Relaxed structures from a DFT study of a regular O atom near the interface of amorphous HfO2 on amorphous In2O3

They can include metastable forms and reference structures, such as a clean host or a free molecule. Learned potentials proposed many of the starting structures, and made any amorphous part.

A reaction's end (HHf40In52O158, charge +1), relaxed in r2SCAN:
251
Lattice="11 0 0 0 11 0 0 0 26.2338" pbc="T T T"
Hf 7.655 8.266 0.157
O 5.937 9.51 0.199
Hf 5.645 5.378 0.34
O 9.507 7.201 0.281
O 10.911 4.554 0.434
O 0.992 0.93 0.508
In 1.777 5.563 0.485
O 3.907 6.272 0.526
In 9.784 0.236 0.651
O 7.709 0.899 0.748
O 2.682 3.632 0.986
O 2.608 9.903 1.02
In 3.511 8.154 1.176
In 5.712 0.295 1.42
In 0.705 2.896 1.406
O 3.778 1.279 1.624
O 8.643 9.361 1.666
O 6.508 7.184 1.774
O 9.869 1.955 1.94
In 10.716 8.315 1.856
In 7.915 2.855 2.035
O 1.631 7.3 1.987
O 5.666 4.592 2.159
H 5.691 7.531 2.229
In 2.076 0.229 2.483
O 6.106 1.995 2.647
In 4.219 3.067 2.714
O 8.408 4.761 2.831
O 1.081 4.819 2.878
O 0.198 10.172 3.04
O 4.233 7.665 3.152
O 1.33 2 3.291
O 5.711 10.221 3.314
In 7.563 9.218 3.395
In 6.743 5.793 3.526
In 10.218 5.33 3.64
O 10.139 7.465 3.748
In 2.413 6.428 3.752
In 10.255 1.457 3.968
O 8.232 2.097 4.135
O 3.545 4.54 4.171
O 7.249 7.546 4.482
O 2.676 10.582 4.494
In 6.359 0.971 4.598
O 4.348 2.02 4.668
In 1.619 3.62 4.667
O 10.478 3.439 4.795
In 4.271 9.081 4.758
O 7.986 10.497 4.948
In 0.804 9.563 4.999
O 2.297 8.033 5.202
O 6.487 4.957 5.457
O 1.293 5.601 5.551
O 10.739 0.465 5.701
In 8.341 3.542 5.667
O 9.245 5.479 5.651
In 9.027 7.51 5.686
In 4.821 3.707 5.85
In 3.215 0.862 6.156
O 5.105 10.694 6.167
O 6.692 2.361 6.277
O 1.85 2.556 6.44
O 4.663 7.914 6.547
O 10.419 8.893 6.473
In 9.023 10.534 6.706
In 10.798 4.938 7.011
In 2.657 6.742 6.959
O 4.209 5.211 7.224
In 6.043 6.349 7.163
O 7.619 7.893 7.183
O 9.646 3.108 7.443
In 0.358 1.576 7.541
O 4.217 2.335 7.491
O 1.903 10.893 7.625
In 6.001 1.35 7.93
In 5.716 9.33 7.854
O 1.601 5.027 8.121
O 7.414 10.748 8.092
O 10.109 6.472 8.268
O 10.144 0.11 8.416
O 1.73 7.699 8.544
In 2.974 3.604 8.566
O 7.305 5.142 8.594
In 0.411 9.279 8.59
O 4.711 10.934 9.032
In 8.3 7.166 9.083
O 5.932 7.641 9.082
O 1.512 2.163 9.369
In 8.71 3.495 9.369
In 2.673 0.345 9.626
O 6.633 2.376 9.641
In 0.734 6.073 9.7
O 9.585 8.859 9.682
O 10.475 4.369 9.963
In 8.628 10.801 10.008
O 4.055 4.207 10.185
In 6.047 4.482 10.184
O 1.363 9.973 10.448
O 9.337 1.808 10.639
In 5.581 0.803 10.905
O 6.68 9.995 10.858
In 0.36 2.886 11.096
O 7.93 7.306 11.167
O 3.574 7.434 11.247
In 5.681 8.005 11.154
O 7.847 4.27 11.306
O 3.604 1.143 11.354
O 0.471 7.154 11.435
O 1.679 4.733 11.531
O 5.744 5.904 11.729
In 9.701 8.27 11.805
In 2.005 8.601 11.88
In 3.663 5.425 11.967
O 9.046 10.284 12.06
In 8.285 2.592 12.44
O 6.748 1.183 12.525
O 0.962 1.595 12.747
In 7.671 5.877 12.744
O 10.235 3.686 12.87
In 0.231 5.514 12.941
In 3.034 2.256 13.055
O 4.46 3.71 13.119
O 5.84 8.659 13.191
In 7.204 10.242 13.229
O 0.218 9.05 13.292
In 10.493 10.996 13.338
O 9.506 6.799 13.4
O 3.132 9.085 13.562
O 9.275 1.576 14.024
O 7.207 3.504 14.173
O 1.605 3.941 14.227
O 3.979 6.098 14.164
O 3.651 1.025 14.608
Hf 0.125 2.668 14.61
O 6.715 6.038 14.583
O 0.783 6.448 14.739
Hf 4.533 8.105 14.721
O 8.75 9.31 14.673
Hf 5.402 4.335 14.807
In 2.248 10.442 14.834
O 0.505 0.558 15.148
Hf 10.445 8.039 15.125
O 6.894 0.365 15.152
Hf 2.433 5.524 15.526
Hf 7.936 2.22 15.615
O 9.685 3.657 15.65
O 1.2 8.841 15.729
O 6.188 8.448 15.849
O 3.592 3.873 15.938
O 3.864 9.767 16.091
Hf 4.925 0.638 16.195
O 5.899 2.621 16.26
O 9.232 6.554 16.271
O 3.347 7.197 16.34
Hf 7.151 6.849 16.449
Hf 8.075 10.084 16.481
O 9.133 0.844 16.597
O 0.887 2.465 16.613
O 5.7 5.374 16.713
O 10.045 9.391 16.901
Hf 9.397 4.756 17.287
Hf 0.085 0.773 17.398
O 1.738 5.079 17.377
Hf 2.276 8.536 17.39
O 8.039 3.25 17.472
O 6.246 10.731 17.48
O 3.654 1.186 17.628
Hf 2.568 3.14 17.645
O 7.836 8.382 17.776
O 1.522 10.428 17.879
Hf 6.239 3.999 18.003
O 0.659 7.504 18.146
O 7.649 5.63 18.252
O 4.398 3.448 18.566
O 10.605 4.465 18.795
Hf 9.901 8.627 18.8
O 8.471 10.393 18.829
O 10.074 1.564 19.046
O 1.491 1.683 18.961
Hf 6.562 9.689 19.121
O 3.17 9.049 19.217
Hf 2.916 0.165 19.364
Hf 1.205 5.838 19.37
O 5.831 7.851 19.393
O 2.122 3.901 19.643
O 3.152 6.266 19.594
O 9.068 7.186 19.913
O 4.961 10.758 19.897
Hf 0.229 2.935 20.129
O 6.134 4.473 20.091
Hf 7.145 6.407 20.21
O 10.492 9.892 20.247
Hf 8.935 0.607 20.43
Hf 4.082 3.689 20.526
Hf 4.026 7.673 20.525
O 7.201 1.801 20.608
O 0.521 7.41 20.673
O 3.644 1.715 20.818
O 7.169 10.245 21.07
O 0.275 4.91 21.195
O 1.92 10.752 21.212
O 8.412 5.141 21.317
O 9.57 2.496 21.351
Hf 5.613 0.779 21.533
O 5.485 6.64 21.525
Hf 0.831 9.099 21.719
Hf 7.437 3.491 21.841
Hf 9.894 6.532 21.842
O 1.069 2.463 22.002
O 3.182 4.732 21.99
O 7.79 7.6 21.999
O 2.788 8.072 22.068
O 5.364 2.865 22.156
O 9.329 0.119 22.379
O 10.005 8.519 22.646
O 4.271 10.888 22.721
Hf 2.503 1.075 22.781
Hf 8.042 9.552 22.869
Hf 1.302 4.434 23.013
O 0.622 6.448 23.233
Hf 10.215 1.794 23.287
O 6.459 4.772 23.258
Hf 6.488 6.792 23.389
O 6.781 0.314 23.547
O 8.206 2.771 23.524
Hf 4.424 4.403 23.619
O 6.165 8.819 23.663
O 0.827 0.599 23.831
O 2.981 2.826 23.81
O 1.147 9.023 23.825
O 9.162 6.288 23.914
O 10.739 3.659 24.018
O 4.546 6.444 23.961
Hf 2.61 7.311 24.006
O 2.485 5.219 24.511
Hf 5.034 10.287 24.567
Hf 10.464 7.845 24.705
O 3.165 0.441 24.807
O 8.594 9.041 24.797
O 9.35 1.129 25.032
O 3.485 8.876 25.048
Hf 7.408 1.751 25.098
In 9.347 4.736 25.319
Hf 1.648 10.264 25.439
O 4.962 3.849 25.514
O 6.862 6.598 25.492
O 5.467 1.114 25.61
O 1.265 7.305 25.627
In 3.536 2.217 25.881
O 7.743 3.639 26.183
O 10.851 9.515 26.224

A reaction's end (HHf40In52O158, charge +1), relaxed in r2SCAN:
251
Lattice="11 0 0 0 11 0 0 0 26.2338" pbc="T T T"
O 7.765 3.731 0.019
O 9.565 7.132 0.239
Hf 7.697 8.109 0.244
O 5.79 9.343 0.266
O 0.024 4.58 0.427
Hf 5.866 5.313 0.403
O 1.026 0.878 0.536
In 1.928 5.583 0.454
O 4.094 6.231 0.547
In 9.797 0.224 0.648
O 7.72 0.953 0.734
O 2.746 3.606 1.013
O 2.627 9.748 1.042
In 3.91 8.176 1.146
In 5.801 0.215 1.379
In 0.746 2.894 1.386
O 3.837 1.197 1.605
O 8.688 9.419 1.559
O 6.83 6.891 1.652
In 10.933 8.264 1.712
O 9.894 1.98 1.917
O 1.812 7.246 1.944
In 7.892 2.812 2.094
O 5.751 4.427 2.213
In 2.108 0.18 2.437
O 6.129 1.801 2.74
In 4.249 2.983 2.721
O 1.05 4.837 2.911
H 5.553 9.055 3.006
O 0.209 10.161 2.999
O 6.002 9.923 3.132
O 8.334 4.602 3.172
O 1.393 1.984 3.269
O 4.336 7.735 3.28
In 6.654 5.898 3.524
In 8.129 9.001 3.461
In 10.194 5.407 3.62
O 10.063 7.571 3.557
In 2.466 6.408 3.736
In 10.329 1.464 3.94
O 8.287 1.945 4.144
O 3.558 4.527 4.147
O 2.657 10.554 4.503
In 6.409 0.868 4.648
In 1.622 3.623 4.644
O 7.381 7.513 4.6
O 4.334 1.992 4.672
O 10.498 3.416 4.811
In 4.137 9.01 4.963
In 0.754 9.543 4.959
O 7.976 10.401 4.967
O 2.215 7.995 5.219
In 8.31 3.574 5.477
O 6.43 5.018 5.489
O 9.305 5.46 5.613
O 1.294 5.579 5.564
O 10.766 0.443 5.684
In 4.822 3.694 5.825
In 3.195 0.868 6.139
In 9.006 7.396 6.052
O 5.108 10.639 6.101
O 6.694 2.369 6.232
O 1.84 2.574 6.447
O 10.382 8.903 6.468
O 4.549 7.888 6.712
In 9.026 10.583 6.69
In 10.788 4.818 6.984
In 2.571 6.692 6.988
O 4.128 5.154 7.231
In 5.94 6.307 7.255
O 7.475 7.906 7.324
O 9.601 3.05 7.417
In 0.347 1.573 7.533
O 4.212 2.315 7.475
O 1.9 10.897 7.626
In 6.006 1.372 7.912
In 5.729 9.303 7.955
O 1.536 5.007 8.149
O 9.963 6.461 8.12
O 7.405 10.773 8.074
O 10.135 0.1 8.419
In 2.959 3.601 8.543
O 1.626 7.675 8.548
O 7.241 5.128 8.635
In 0.381 9.3 8.609
O 4.699 10.938 8.996
In 8.219 7.117 9.177
O 5.834 7.58 9.175
In 8.655 3.461 9.326
O 1.487 2.168 9.364
In 2.656 0.349 9.619
O 6.613 2.366 9.641
In 0.63 6.087 9.674
O 9.55 8.823 9.692
O 10.396 4.393 9.918
In 8.608 10.784 10.004
O 4.016 4.185 10.19
In 6.008 4.452 10.243
O 1.35 9.974 10.45
O 9.322 1.803 10.619
O 6.668 9.964 10.796
In 5.574 0.763 10.885
In 0.326 2.923 11.071
O 7.889 7.292 11.234
In 5.635 7.974 11.22
O 3.603 1.115 11.339
O 7.83 4.258 11.3
O 3.526 7.412 11.282
O 0.418 7.153 11.424
O 1.623 4.738 11.506
O 5.71 5.871 11.786
In 9.662 8.27 11.838
In 1.962 8.592 11.895
In 3.612 5.406 11.973
O 9.022 10.292 12.061
In 8.269 2.577 12.421
O 6.732 1.165 12.505
O 0.951 1.62 12.723
O 10.208 3.694 12.848
In 7.666 5.821 12.784
In 3.026 2.23 13.029
In 0.211 5.52 12.953
O 4.42 3.705 13.119
O 5.809 8.7 13.204
In 10.497 0.018 13.308
O 0.19 9.057 13.284
In 7.2 10.25 13.26
O 9.487 6.792 13.422
O 3.106 9.094 13.562
O 9.261 1.583 14.009
O 7.19 3.533 14.143
O 1.567 3.979 14.222
O 3.966 6.1 14.174
O 3.646 1.033 14.6
Hf 0.109 2.682 14.602
O 6.7 6.055 14.6
O 0.777 6.481 14.731
Hf 4.504 8.119 14.738
O 8.729 9.314 14.681
Hf 5.37 4.356 14.805
In 2.238 10.46 14.837
O 6.887 0.387 15.149
O 0.494 0.577 15.123
Hf 10.429 8.055 15.137
Hf 2.411 5.538 15.526
Hf 7.923 2.249 15.599
O 9.67 3.68 15.631
O 1.185 8.864 15.72
O 3.572 3.886 15.931
O 6.157 8.46 15.856
O 3.852 9.783 16.089
Hf 4.918 0.653 16.194
O 5.886 2.643 16.24
O 9.225 6.575 16.276
O 3.323 7.214 16.338
Hf 7.134 6.871 16.457
Hf 8.076 10.118 16.488
O 9.124 0.88 16.584
O 0.875 2.475 16.601
O 5.677 5.392 16.715
O 10.047 9.434 16.898
Hf 9.388 4.772 17.282
Hf 0.07 0.79 17.398
O 1.713 5.085 17.369
Hf 2.253 8.554 17.387
O 8.026 3.269 17.455
O 6.243 10.755 17.479
O 3.652 1.204 17.623
Hf 2.556 3.153 17.647
O 7.845 8.409 17.758
O 1.516 10.453 17.867
Hf 6.226 4.015 17.997
O 0.64 7.515 18.12
O 7.64 5.644 18.242
O 4.387 3.465 18.559
O 10.591 4.473 18.791
Hf 9.898 8.643 18.793
O 8.472 10.417 18.819
O 10.069 1.58 19.046
O 1.486 1.703 18.953
Hf 6.566 9.704 19.12
O 3.163 9.082 19.191
O 5.835 7.864 19.344
Hf 2.916 0.185 19.361
Hf 1.196 5.847 19.357
O 2.121 3.92 19.64
O 3.133 6.301 19.551
O 9.05 7.213 19.9
O 4.962 10.757 19.902
Hf 0.227 2.948 20.131
O 6.133 4.472 20.084
Hf 7.14 6.416 20.203
O 10.495 9.912 20.233
Hf 8.941 0.61 20.438
Hf 4.091 3.69 20.531
Hf 4.022 7.699 20.481
O 7.209 1.81 20.607
O 0.506 7.421 20.638
O 3.655 1.724 20.803
O 7.185 10.252 21.064
O 0.275 4.91 21.191
O 1.918 10.775 21.202
O 8.429 5.136 21.268
O 9.581 2.492 21.363
Hf 5.627 0.788 21.532
O 5.471 6.666 21.465
Hf 0.839 9.11 21.694
Hf 7.444 3.507 21.834
Hf 9.899 6.527 21.819
O 1.083 2.475 21.999
O 3.191 4.726 21.992
O 7.794 7.585 22
O 2.784 8.104 22.016
O 5.374 2.857 22.159
O 9.34 0.12 22.389
O 10.013 8.519 22.616
O 4.267 10.913 22.721
Hf 2.494 1.085 22.792
Hf 8.059 9.548 22.882
Hf 1.32 4.435 23.011
O 6.443 4.811 23.183
O 0.691 6.464 23.181
Hf 10.23 1.798 23.297
Hf 6.427 6.833 23.353
O 6.799 0.345 23.54
O 8.215 2.824 23.54
Hf 4.439 4.41 23.639
O 6.137 8.863 23.589
O 0.833 0.607 23.838
O 3.001 2.828 23.818
O 1.152 9.038 23.79
O 9.268 6.253 23.88
O 4.5 6.472 23.874
O 10.774 3.652 24.035
Hf 2.594 7.318 23.954
O 2.506 5.217 24.527
Hf 5.024 10.284 24.53
Hf 10.47 7.852 24.655
O 3.169 0.445 24.827
O 8.565 8.96 24.782
O 9.343 1.141 25.034
O 3.489 8.888 24.975
Hf 7.412 1.78 25.079
In 9.425 4.771 25.357
O 6.87 6.575 25.367
O 5.055 3.818 25.495
Hf 1.709 10.198 25.45
O 5.5 1.057 25.609
O 1.272 7.322 25.607
In 3.6 2.214 25.883
O 10.866 9.509 26.172

A reaction's end (HHf40In52O158, charge +1), relaxed in r2SCAN:
251
Lattice="11 0 0 0 11 0 0 0 26.2338" pbc="T T T"
O 10.908 9.496 0.01
H 5.32 8.787 0.056
O 6.002 9.475 0.107
Hf 7.857 8.037 0.241
O 9.643 7.128 0.288
O 10.935 4.549 0.422
Hf 5.61 5.539 0.365
O 1.041 0.867 0.543
In 1.783 5.598 0.458
O 3.884 6.466 0.476
In 9.793 0.198 0.63
O 7.689 0.83 0.73
O 2.671 3.679 0.986
O 2.779 9.819 1.063
In 5.672 0.35 1.402
In 0.713 2.889 1.415
O 3.748 1.313 1.587
O 6.646 7.1 1.63
In 3.523 8.074 1.667
O 8.69 9.342 1.676
O 9.865 1.936 1.897
In 10.747 8.332 1.915
In 7.906 2.845 2.051
O 5.507 4.642 2.132
O 1.614 7.254 2.114
In 2.095 0.2 2.471
O 6.071 2.03 2.628
In 4.169 3.077 2.724
O 0.991 4.777 2.927
O 8.22 4.694 3.035
O 0.228 10.148 3.071
O 5.619 10.182 3.201
O 1.317 1.957 3.29
In 7.449 9.16 3.309
In 6.492 5.919 3.474
O 4.223 7.409 3.496
In 10.105 5.292 3.628
O 10.074 7.415 3.727
In 10.225 1.385 3.925
In 2.276 6.334 3.923
O 8.201 1.978 4.097
O 3.448 4.455 4.225
O 7.163 7.565 4.5
O 2.679 10.521 4.487
In 6.319 0.921 4.57
O 4.334 1.961 4.655
O 10.379 3.377 4.735
In 1.511 3.556 4.701
In 4.218 9.006 4.913
O 7.902 10.407 4.914
In 0.792 9.576 5.073
O 2.215 8.007 5.327
O 6.401 4.977 5.425
In 8.277 3.552 5.54
O 1.234 5.53 5.639
In 8.954 7.496 5.649
O 10.696 0.436 5.689
O 9.229 5.465 5.697
In 4.783 3.675 5.84
In 3.195 0.831 6.146
O 6.665 2.352 6.234
O 5.084 10.633 6.159
O 1.812 2.501 6.452
O 10.352 8.86 6.473
O 4.607 7.869 6.683
In 8.968 10.509 6.665
In 10.724 4.925 7.107
In 2.628 6.697 7.061
In 6.023 6.294 7.171
O 7.579 7.856 7.194
O 4.179 5.155 7.261
O 9.607 3.067 7.411
In 0.311 1.546 7.546
O 4.191 2.293 7.48
O 1.867 10.841 7.592
In 5.991 1.332 7.895
In 5.726 9.286 7.912
O 7.389 10.731 8.076
O 1.581 5.003 8.169
O 10.101 6.49 8.343
O 10.105 0.065 8.393
In 2.962 3.571 8.572
O 7.286 5.109 8.594
O 1.708 7.682 8.625
In 0.35 9.225 8.598
O 4.695 10.906 9.01
In 8.264 7.143 9.108
O 5.95 7.592 9.134
In 8.675 3.439 9.337
O 1.501 2.118 9.363
In 2.65 0.294 9.595
O 6.62 2.347 9.616
O 9.546 8.842 9.713
In 0.722 6.041 9.759
O 10.461 4.307 9.888
In 8.614 10.779 10.005
O 4.043 4.152 10.207
In 6.033 4.462 10.189
O 1.326 9.96 10.451
O 9.326 1.774 10.632
O 6.68 9.972 10.834
In 5.576 0.769 10.874
In 0.345 2.874 11.079
O 7.921 7.276 11.205
In 5.687 7.971 11.191
O 3.598 1.084 11.328
O 7.844 4.242 11.283
O 3.571 7.416 11.269
O 1.652 4.734 11.512
O 0.456 7.149 11.475
O 5.737 5.864 11.754
In 9.681 8.26 11.833
In 1.997 8.594 11.879
In 3.649 5.405 11.968
O 9.034 10.282 12.073
In 8.275 2.569 12.421
O 6.722 1.176 12.508
O 0.976 1.609 12.741
O 10.228 3.683 12.844
In 7.686 5.822 12.757
In 3.062 2.209 13.009
In 0.231 5.509 12.975
O 4.434 3.702 13.127
O 5.833 8.677 13.199
In 7.202 10.25 13.237
In 10.501 0.008 13.322
O 0.21 9.059 13.302
O 9.504 6.785 13.425
O 3.126 9.088 13.56
O 9.279 1.584 14.012
O 7.21 3.527 14.145
O 1.575 3.994 14.23
O 3.989 6.1 14.17
O 3.667 1.027 14.598
Hf 0.132 2.68 14.599
O 6.723 6.052 14.583
O 0.798 6.485 14.747
Hf 4.531 8.114 14.725
O 8.743 9.307 14.684
Hf 5.395 4.354 14.801
In 2.255 10.454 14.83
O 6.907 0.387 15.144
O 0.513 0.575 15.135
Hf 10.456 8.058 15.13
Hf 2.436 5.544 15.528
Hf 7.947 2.248 15.6
O 9.693 3.681 15.63
O 1.212 8.864 15.733
O 3.592 3.887 15.93
O 6.178 8.457 15.857
O 3.871 9.785 16.093
Hf 4.941 0.653 16.188
O 5.91 2.644 16.244
O 9.254 6.575 16.276
O 3.355 7.214 16.342
Hf 7.164 6.87 16.437
Hf 8.097 10.114 16.477
O 9.147 0.877 16.585
O 0.896 2.484 16.602
O 5.709 5.394 16.706
O 10.069 9.432 16.897
Hf 9.418 4.775 17.278
Hf 0.096 0.793 17.39
O 1.744 5.096 17.378
Hf 2.295 8.564 17.387
O 8.055 3.273 17.456
O 6.268 10.752 17.471
O 3.674 1.215 17.618
Hf 2.581 3.159 17.641
O 7.862 8.406 17.762
O 1.543 10.457 17.874
Hf 6.256 4.022 17.992
O 0.679 7.53 18.142
O 7.668 5.651 18.238
O 4.411 3.489 18.55
O 10.618 4.488 18.797
Hf 9.926 8.651 18.789
O 8.5 10.418 18.815
O 10.093 1.587 19.041
O 1.507 1.71 18.951
Hf 6.593 9.707 19.111
O 3.189 9.076 19.216
Hf 2.938 0.196 19.353
Hf 1.228 5.859 19.363
O 5.86 7.871 19.378
O 2.139 3.927 19.643
O 3.177 6.283 19.585
O 9.103 7.2 19.896
O 4.99 10.784 19.869
Hf 0.248 2.96 20.123
O 6.162 4.496 20.076
Hf 7.178 6.423 20.192
O 10.52 9.909 20.242
Hf 8.967 0.614 20.426
Hf 4.108 3.733 20.513
Hf 4.052 7.695 20.511
O 7.242 1.839 20.584
O 0.561 7.429 20.67
O 3.684 1.759 20.771
O 7.207 10.273 21.053
O 0.303 4.934 21.201
O 1.941 10.787 21.201
O 8.452 5.156 21.291
O 9.605 2.502 21.36
Hf 5.652 0.833 21.475
O 5.514 6.663 21.5
Hf 0.877 9.118 21.713
Hf 7.481 3.518 21.843
Hf 9.935 6.548 21.827
O 1.107 2.491 21.988
O 3.222 4.769 21.995
O 7.844 7.617 21.988
O 5.4 2.892 22.142
O 2.83 8.101 22.062
O 9.354 0.129 22.379
O 10.056 8.535 22.636
O 4.271 10.965 22.655
Hf 2.494 1.115 22.774
Hf 8.08 9.561 22.876
Hf 1.357 4.468 23.011
O 6.495 4.812 23.208
O 0.696 6.484 23.234
Hf 10.252 1.793 23.286
Hf 6.507 6.841 23.356
O 6.797 0.378 23.5
O 8.258 2.826 23.548
Hf 4.482 4.428 23.619
O 6.166 8.879 23.568
O 0.849 0.603 23.825
O 3.02 2.865 23.797
O 1.189 9.048 23.827
O 9.266 6.265 23.899
O 10.82 3.642 24.019
O 4.586 6.471 23.957
Hf 2.68 7.35 24.021
Hf 5.039 10.395 24.418
O 2.526 5.248 24.526
Hf 10.537 7.852 24.669
O 3.171 0.496 24.805
O 8.617 8.952 24.784
O 3.573 8.977 24.927
O 9.366 1.109 25.022
Hf 7.445 1.763 25.106
In 9.389 4.672 25.264
O 6.909 6.573 25.39
O 4.998 3.928 25.528
Hf 1.756 10.209 25.475
O 5.484 1.123 25.597
O 1.34 7.374 25.645
In 3.561 2.29 25.865
O 7.834 3.578 26.201

A reaction's end (HHf40In52O158, charge +1), relaxed in r2SCAN:
251
Lattice="11 0 0 0 11 0 0 0 26.2338" pbc="T T T"
O 10.946 9.575 0.063
Hf 7.674 8.149 0.157
O 5.847 9.494 0.247
Hf 5.498 5.493 0.314
O 10.982 4.653 0.405
O 9.522 7.326 0.371
In 10.13 0.444 0.513
O 1.218 0.974 0.539
In 1.809 5.77 0.591
O 3.877 6.534 0.572
O 7.825 0.719 0.75
O 2.744 3.756 1.022
O 2.838 9.706 1.13
H 8.14 10.46 1.347
In 5.694 0.364 1.385
In 0.797 3.051 1.502
In 4.372 8.341 1.519
O 3.787 1.321 1.609
O 6.522 7.314 1.74
O 8.456 9.513 1.686
O 9.947 2.057 1.869
In 10.75 8.386 1.916
In 7.951 2.881 2.057
O 5.576 4.637 2.095
O 1.503 7.281 2.131
In 2.154 0.187 2.465
O 6.127 2.018 2.607
In 4.203 3.096 2.718
O 0.996 4.795 2.925
O 8.259 4.749 2.988
O 0.199 10.237 3.057
O 5.548 10.136 3.183
O 1.385 1.982 3.31
In 7.341 9.043 3.381
In 6.506 5.901 3.474
O 4.247 7.495 3.463
In 10.128 5.384 3.625
O 9.879 7.516 3.68
In 2.362 6.452 3.828
In 10.296 1.426 3.9
O 8.257 1.983 4.073
O 3.492 4.508 4.197
O 2.662 10.579 4.506
In 6.346 0.927 4.564
O 4.375 1.989 4.64
O 7.079 7.499 4.624
O 10.411 3.423 4.732
In 1.554 3.627 4.703
In 4.188 9.043 4.912
O 7.858 10.379 4.908
In 0.785 9.633 5.068
O 2.208 8.067 5.315
O 6.443 4.941 5.427
In 8.32 3.549 5.543
O 1.254 5.607 5.58
O 10.68 0.478 5.692
O 9.245 5.498 5.668
In 8.941 7.524 5.686
In 4.804 3.694 5.832
In 3.205 0.872 6.146
O 6.719 2.323 6.227
O 5.078 10.661 6.161
O 1.827 2.548 6.454
O 10.348 8.9 6.464
O 4.594 7.896 6.683
In 8.954 10.549 6.651
In 2.625 6.732 7.027
In 10.747 4.957 7.057
In 6.025 6.323 7.145
O 4.184 5.184 7.234
O 7.575 7.888 7.224
O 9.627 3.105 7.412
In 0.317 1.573 7.543
O 4.215 2.328 7.466
O 1.867 10.88 7.593
In 6 1.347 7.896
In 5.712 9.305 7.919
O 1.579 5.027 8.14
O 7.388 10.739 8.081
O 10.086 6.491 8.318
O 10.099 0.091 8.387
In 2.963 3.596 8.551
O 7.285 5.128 8.59
O 1.692 7.7 8.601
In 0.347 9.257 8.59
O 4.691 10.936 9.014
In 8.259 7.153 9.115
O 5.933 7.606 9.135
In 8.685 3.469 9.34
O 1.502 2.146 9.36
In 2.647 0.32 9.604
O 6.621 2.364 9.617
In 0.713 6.059 9.734
O 9.549 8.852 9.71
O 10.459 4.337 9.926
In 8.611 10.79 10.002
O 4.041 4.172 10.189
In 6.031 4.476 10.18
O 1.328 9.971 10.449
O 9.325 1.79 10.629
O 6.667 9.986 10.841
In 5.57 0.793 10.881
In 0.348 2.88 11.084
O 7.915 7.291 11.206
In 5.672 7.981 11.188
O 3.591 1.103 11.341
O 7.838 4.253 11.291
O 3.562 7.415 11.264
O 1.657 4.731 11.521
O 0.452 7.149 11.463
O 5.731 5.873 11.749
In 9.682 8.264 11.829
In 1.992 8.595 11.871
In 3.648 5.402 11.967
O 9.029 10.283 12.07
In 8.276 2.577 12.426
O 6.725 1.181 12.513
O 0.963 1.597 12.74
In 7.674 5.838 12.754
O 10.227 3.679 12.86
In 3.045 2.218 13.035
In 0.227 5.505 12.961
O 4.442 3.693 13.124
O 5.83 8.667 13.204
In 7.194 10.247 13.23
In 10.499 0.001 13.318
O 0.207 9.051 13.3
O 9.502 6.783 13.421
O 3.12 9.068 13.561
O 9.273 1.572 14.016
O 7.207 3.505 14.162
O 1.59 3.954 14.229
O 3.981 6.084 14.173
O 3.654 1.011 14.606
Hf 0.126 2.665 14.604
O 6.715 6.033 14.587
Hf 4.527 8.095 14.727
O 8.735 9.287 14.685
Hf 5.395 4.331 14.805
O 0.786 6.451 14.75
In 2.246 10.431 14.831
O 6.898 0.363 15.15
O 0.507 0.554 15.137
Hf 10.443 8.036 15.128
Hf 2.431 5.518 15.531
Hf 7.941 2.221 15.608
O 9.689 3.657 15.644
O 1.2 8.836 15.734
O 3.592 3.864 15.937
O 6.174 8.432 15.864
O 3.863 9.76 16.092
Hf 4.932 0.629 16.193
O 5.905 2.617 16.256
O 9.243 6.549 16.282
O 3.348 7.189 16.346
Hf 7.155 6.842 16.447
Hf 8.084 10.083 16.48
O 9.138 0.843 16.589
O 0.893 2.459 16.608
O 5.706 5.366 16.715
O 10.056 9.397 16.904
Hf 9.41 4.75 17.289
Hf 0.092 0.763 17.387
O 1.744 5.071 17.385
Hf 2.28 8.532 17.389
O 8.049 3.245 17.468
O 6.253 10.72 17.478
O 3.67 1.184 17.628
Hf 2.578 3.132 17.644
O 7.848 8.374 17.774
O 1.538 10.426 17.873
Hf 6.249 3.993 18.002
O 0.669 7.498 18.158
O 7.66 5.622 18.255
O 4.407 3.455 18.562
O 10.615 4.46 18.804
Hf 9.912 8.616 18.797
O 8.481 10.385 18.822
O 10.09 1.551 19.037
O 1.504 1.676 18.955
Hf 6.577 9.669 19.116
O 3.175 9.032 19.219
Hf 2.928 0.157 19.359
Hf 1.218 5.829 19.379
O 5.853 7.828 19.398
O 2.134 3.893 19.649
O 3.171 6.241 19.605
O 9.092 7.167 19.916
O 4.969 10.731 19.888
Hf 0.249 2.926 20.122
O 6.153 4.464 20.095
Hf 7.171 6.391 20.213
O 10.512 9.875 20.241
Hf 8.946 0.592 20.415
Hf 4.093 3.684 20.525
Hf 4.043 7.66 20.519
O 7.214 1.789 20.595
O 0.542 7.394 20.691
O 3.678 1.708 20.786
O 7.179 10.225 21.065
O 0.297 4.902 21.21
O 1.949 10.744 21.212
O 9.588 2.486 21.33
O 8.434 5.132 21.339
Hf 5.62 0.773 21.503
O 5.502 6.635 21.542
Hf 0.863 9.094 21.724
Hf 7.454 3.474 21.838
Hf 9.926 6.521 21.854
O 1.099 2.45 21.993
O 3.206 4.719 22.01
O 7.824 7.584 22.007
O 2.812 8.046 22.064
O 5.376 2.85 22.155
O 9.35 0.102 22.356
O 10.033 8.509 22.654
O 4.293 10.907 22.722
Hf 2.501 1.048 22.811
Hf 8.069 9.537 22.876
Hf 1.337 4.436 23.034
Hf 10.274 1.768 23.228
O 6.487 4.745 23.254
O 0.647 6.439 23.258
Hf 6.516 6.765 23.38
O 6.819 0.285 23.539
O 8.219 2.736 23.511
Hf 4.458 4.368 23.629
O 6.218 8.789 23.709
O 0.85 0.58 23.817
O 2.988 2.812 23.833
O 1.171 9.023 23.818
O 10.773 3.619 24.006
O 9.211 6.287 23.968
O 4.596 6.402 24.024
Hf 2.648 7.293 24.008
O 2.503 5.23 24.536
Hf 5.075 10.305 24.535
Hf 10.487 7.885 24.705
O 8.635 9.044 24.807
O 3.192 0.412 24.862
O 3.562 8.902 24.89
O 9.416 1.113 24.97
Hf 7.479 1.698 25.094
In 9.409 4.655 25.287
O 4.947 3.877 25.542
O 6.893 6.526 25.477
Hf 1.871 10.04 25.543
O 5.524 1.135 25.602
O 1.309 7.442 25.635
In 3.47 2.239 25.901
O 7.886 3.488 26.185
